Relaxed structures: P42/mnm MoO2(101) on R-3c InBO3(10-11)

2 cells of MoO2(101) on 2 of InBO3(10-11), with [010] along [1-210]; the film is strained by −1.5% and −4.9% in the plane and +2.9% along its normal. The learned potential PET-MAD placed the film on the substrate, for up to three pairs of terminations. DFT then relaxed up to 6 Å on each side of the interface, with the rest of the substrate held and the rest of the film rigid, and the same atoms of each slab alone.

The interface (18 B, 18 In, 20 Mo and 94 O atoms), relaxed in r2SCAN+rVV10:
150
Lattice="4.8395 0 0 0 10.667 0 0 0 44.8" pbc="T T F"
O 3.029 3.957 7.085
O 0.919 1.245 7.56
In 4.796 3.053 7.55
O 3.632 0.132 7.836
B 2.446 4.604 8.132
O 1.051 4.756 8.099
B 0.056 0.301 8.211
O 1.674 7.464 9.087
In 2.385 0.912 9.272
O 3.134 5.032 9.263
In 0.022 6.297 9.344
O 0.652 10.384 9.329
O 3.963 2.39 9.352
O 1.318 2.636 10.24
B 2.347 7.858 10.182
O 3.741 7.917 10.162
B 4.793 2.643 10.4
O 3.13 0.142 11.145
O 0.696 5.425 11.163
In 4.831 9.472 11.214
In 2.427 4.175 11.281
O 1.717 8.205 11.384
O 4.181 2.99 11.566
O 1.047 0.439 12.261
B 2.423 0.433 12.296
B 0.005 5.762 12.307
O 3.47 5.796 12.261
O 1.731 3.335 13.168
O 4.151 8.669 13.168
In 0 2.04 13.309
In 2.42 7.373 13.309
O 3.109 0.745 13.449
O 0.689 6.078 13.449
B 2.42 3.648 14.32
O 3.798 3.648 14.32
B 0 8.981 14.32
O 1.378 8.981 14.32
O 0.689 1.217 15.191
O 3.109 6.551 15.191
In 0 5.256 15.331
In 2.42 10.589 15.331
O 1.731 3.96 15.471
O 4.151 9.294 15.471
B 0 1.53 16.342
O 3.462 1.53 16.342
O 1.042 6.864 16.342
B 2.42 6.864 16.342
O 4.151 4.433 17.213
O 1.731 9.767 17.213
In 2.42 3.138 17.353
In 0 8.471 17.353
O 0.689 1.843 17.494
O 3.109 7.176 17.494
B 0 4.746 18.364
O 1.378 4.746 18.364
B 2.42 10.079 18.364
O 3.798 10.079 18.364
O 3.109 2.315 19.235
O 0.689 7.649 19.235
In 0 1.02 19.376
In 2.42 6.354 19.376
O 4.151 5.058 19.516
O 1.731 10.392 19.516
O 1.037 2.607 20.382
B 2.417 2.615 20.395
O 3.475 7.937 20.431
B 0.015 7.954 20.398
O 1.715 5.494 21.167
O 4.177 0.127 21.261
In 4.788 4.213 21.396
In 2.452 9.549 21.401
O 3.104 2.902 21.544
O 0.692 8.267 21.567
B 2.309 5.88 22.333
O 1.404 0.399 22.407
B 0.015 0.507 22.411
O 3.688 5.879 22.49
O 0.862 3.423 23.156
O 1.52 6.178 23.409
In 4.73 7.554 23.446
O 4.29 0.984 23.52
In 2.434 1.873 23.477
O 2.991 8.856 23.534
B 0.103 3.13 24.281
O 3.616 3.406 24.351
B 2.166 9.263 24.614
In 2.157 4.857 24.988
O 1.132 8.403 25.023
O 0.975 2.8 25.325
O 2.276 10.471 25.252
O 3.935 7.147 26.721
O 3.783 1.777 26.813
O 4.362 9.809 26.796
O 4.316 4.466 26.966
Mo 2.862 0.258 27.136
Mo 0.501 8.33 27.115
Mo 0.414 2.941 27.323
Mo 2.928 5.725 27.333
O 1.318 1.178 27.987
O 1.96 3.886 28.045
O 2.047 9.231 27.986
O 1.354 6.619 28.058
O 4.484 8.284 29.045
O 3.698 0.276 29.066
O 4.422 2.919 29.13
O 3.723 5.607 29.238
Mo 0.415 1.191 29.842
Mo 0.419 6.592 29.849
Mo 2.938 9.22 29.832
Mo 2.886 3.891 29.87
O 1.881 2.308 30.439
O 1.409 4.999 30.439
O 1.924 7.657 30.446
O 1.438 10.303 30.433
O 4.302 1.696 31.513
O 3.855 4.376 31.549
O 4.334 7.06 31.543
O 3.863 9.701 31.515
Mo 0.455 0.132 32.112
Mo 2.876 2.795 32.115
Mo 0.455 5.466 32.112
Mo 2.876 8.128 32.115
O 1.95 1.168 32.915
O 1.378 3.837 32.919
O 1.95 6.501 32.915
O 1.378 9.17 32.919
O 4.386 0.135 33.898
O 3.783 2.799 33.9
O 4.386 5.469 33.898
O 3.783 8.132 33.9
Mo 2.939 1.144 34.718
Mo 0.392 3.814 34.717
Mo 2.939 6.477 34.718
Mo 0.392 9.148 34.717
O 1.435 2.227 35.279
O 1.893 4.894 35.285
O 1.435 7.561 35.279
O 1.893 10.227 35.285
O 3.868 1.558 36.476
O 4.299 4.222 36.487
O 3.868 6.891 36.476
O 4.299 9.556 36.487
Mo 2.735 0.003 36.935
Mo 0.602 2.67 36.932
Mo 2.735 5.337 36.935
Mo 0.602 8.003 36.932
O 1.442 1.072 37.712
O 1.885 3.739 37.713
O 1.442 6.406 37.712
O 1.885 9.073 37.713

The strained slab of P42/mnm MoO2(101) alone (20 Mo and 40 O atoms), relaxed in r2SCAN+rVV10:
60
Lattice="4.8395 0 0 0 10.667 0 0 0 25.6" pbc="T T F"
O 3.936 1.725 7.338
O 4.188 4.391 7.335
O 3.935 7.058 7.337
O 4.188 9.724 7.335
Mo 2.872 0.325 7.867
Mo 0.412 2.993 7.867
Mo 2.872 5.659 7.867
Mo 0.412 8.326 7.867
O 1.335 1.162 8.629
O 1.949 3.828 8.631
O 1.336 6.496 8.629
O 1.949 9.162 8.631
O 3.727 0.201 9.661
O 4.396 2.869 9.661
O 3.727 5.535 9.661
O 4.395 8.203 9.661
Mo 0.407 1.19 10.448
Mo 0.407 6.524 10.448
Mo 2.876 3.856 10.451
Mo 2.876 9.19 10.451
O 1.867 2.287 11.04
O 1.416 4.954 11.039
O 1.867 7.62 11.04
O 1.416 10.287 11.039
O 4.279 1.676 12.108
O 3.843 4.341 12.111
O 4.279 7.009 12.108
O 3.843 9.675 12.111
Mo 0.431 0.106 12.704
Mo 2.852 2.769 12.707
Mo 0.431 5.44 12.704
Mo 2.852 8.102 12.707
O 1.926 1.142 13.507
O 1.354 3.811 13.511
O 1.926 6.476 13.507
O 1.354 9.144 13.511
O 4.362 0.11 14.489
O 3.758 2.773 14.492
O 4.362 5.443 14.489
O 3.758 8.106 14.492
Mo 2.914 1.118 15.31
Mo 0.368 3.789 15.309
Mo 2.914 6.451 15.31
Mo 0.368 9.122 15.309
O 1.411 2.201 15.871
O 1.869 4.868 15.877
O 1.411 7.535 15.871
O 1.869 10.202 15.877
O 3.844 1.532 17.068
O 4.275 4.196 17.079
O 3.844 6.866 17.068
O 4.275 9.53 17.079
Mo 0.578 2.644 17.524
Mo 2.711 5.311 17.527
Mo 0.578 7.977 17.524
Mo 2.711 10.644 17.527
O 1.418 1.046 18.304
O 1.86 3.713 18.305
O 1.418 6.38 18.304
O 1.86 9.047 18.305
